Relaxed structures: I41/a SrMoO4(001) on P4/nmm LaCuOS(001)

1 cell of SrMoO4(001) on 2 of LaCuOS(001), with [010] along [110]; the film is strained by +4.0% and +4.0% in the plane and −3.4% along its normal. The learned potential PET-MAD placed the film on the substrate, for up to three pairs of terminations. DFT then relaxed up to 6 Å on each side of the interface, with the rest of the substrate held and the rest of the film rigid, and the same atoms of each slab alone.

The interface (12 Cu, 12 La, 7 Mo, 40 O, 12 S and 7 Sr atoms), relaxed in r2SCAN+rVV10:
90
Lattice="3.9645 3.9645 0 -3.9645 3.9645 0 0 0 60.48" pbc="T T F"
Cu -0.006 3.955 7.878
Cu -0.006 7.919 7.878
S 0.002 1.972 8.663
S 0.002 5.936 8.663
La -1.98 3.966 10.415
La 1.984 3.966 10.415
O -1.981 1.983 11.672
O -3.962 3.965 11.654
O 0.003 3.965 11.654
O -1.981 5.948 11.672
La 0.002 1.982 12.933
La 0.002 5.947 12.933
S -1.982 3.965 14.526
S 1.982 3.965 14.526
Cu 0 0 15.874
Cu -1.982 1.982 15.874
Cu 1.982 1.982 15.874
Cu 0 3.965 15.874
S 0 1.982 17.221
S 0 5.947 17.221
La -1.982 3.965 18.84
La 1.982 3.965 18.84
O 0 0 20.106
O -1.982 1.982 20.106
O 1.982 1.982 20.106
O 0 3.965 20.106
La 0 1.982 21.372
La 0 5.947 21.372
S -1.982 3.965 22.99
S 1.982 3.965 22.99
Cu 0 0 24.338
Cu -1.982 1.982 24.338
Cu 1.982 1.982 24.338
Cu 0 3.965 24.338
S 0 1.982 25.686
S 0 5.947 25.686
La -1.972 3.966 27.302
La 1.983 3.966 27.3
O -3.963 3.964 28.54
O -1.981 1.984 28.573
O 0.005 3.969 28.571
O -1.969 5.95 28.58
La 0.016 1.972 29.809
La 0.016 5.956 29.855
S -2.27 3.963 31.539
S 1.993 4.046 31.601
Cu -1.611 2.082 32.436
Cu -1.932 5.966 32.408
O 0.017 2.416 33.626
O -0.445 5.415 33.69
Sr 3.907 3.908 34.427
Mo -0.103 3.93 34.602
O 1.452 4.243 35.429
O -1.567 3.626 35.571
O 0.467 1.595 36.377
O -0.573 6.256 36.413
Mo 1.922 1.925 37.356
Sr 1.919 5.877 37.384
O 1.55 3.375 38.32
O -1.695 4.454 38.345
O -0.41 1.396 39.272
O 0.283 6.416 39.273
Sr -0.066 3.906 40.241
Mo 3.898 3.906 40.244
O 2.44 3.561 41.212
O -2.575 4.254 41.211
O -0.592 2.271 42.146
O 0.458 5.545 42.144
Sr 1.917 1.924 43.115
Mo 1.916 5.888 43.113
O -2.393 3.378 44.085
O 2.263 4.434 44.084
O 0.283 2.452 45.019
O -0.41 5.361 45.019
Mo -0.066 3.906 45.99
Sr 3.899 3.906 45.987
O -1.524 3.561 46.958
O 1.39 4.254 46.958
O 0.473 1.571 47.896
O -0.606 6.244 47.897
Mo 1.916 1.923 48.87
Sr 1.918 5.886 48.877
O 1.576 3.398 49.817
O -1.708 4.413 49.818
O -0.371 1.49 50.785
O 0.244 6.323 50.783
Sr -0.064 3.904 51.667
Mo 3.899 3.906 51.679
O 2.461 3.683 52.652
O -2.597 4.13 52.656

The strained slab of I41/a SrMoO4(001) alone (7 Mo, 28 O and 7 Sr atoms), relaxed in r2SCAN+rVV10:
42
Lattice="3.9645 3.9645 0 -3.9645 3.9645 0 0 0 33.6" pbc="T T F"
O 0.167 2.489 7.261
O -0.278 5.357 7.259
Mo -0.057 3.924 8.237
Sr 3.906 3.924 8.247
O -1.605 3.619 9.133
O 1.492 4.23 9.13
O 0.448 1.603 10.095
O -0.563 6.245 10.096
Mo 1.925 1.941 11.041
Sr 1.925 5.906 11.037
O 1.57 3.382 12.017
O -1.684 4.464 12.017
O -0.403 1.413 12.958
O 0.29 6.433 12.958
Sr -0.059 3.923 13.926
Mo 3.905 3.923 13.929
O 2.447 3.578 14.897
O -2.568 4.271 14.897
O -0.585 2.288 15.831
O 0.465 5.562 15.83
Sr 1.924 1.941 16.801
Mo 1.923 5.905 16.798
O -2.386 3.395 17.77
O 2.27 4.45 17.769
O 0.29 2.469 18.704
O -0.403 5.378 18.704
Mo -0.06 3.923 19.675
Sr 3.906 3.923 19.672
O -1.517 3.578 20.643
O 1.397 4.271 20.643
O 0.48 1.588 21.581
O -0.599 6.261 21.582
Mo 1.923 1.94 22.556
Sr 1.925 5.903 22.562
O 1.583 3.415 23.502
O -1.701 4.43 23.503
O -0.364 1.507 24.471
O 0.251 6.34 24.469
Sr -0.057 3.921 25.352
Mo 3.906 3.923 25.364
O 2.468 3.7 26.337
O -2.59 4.146 26.341
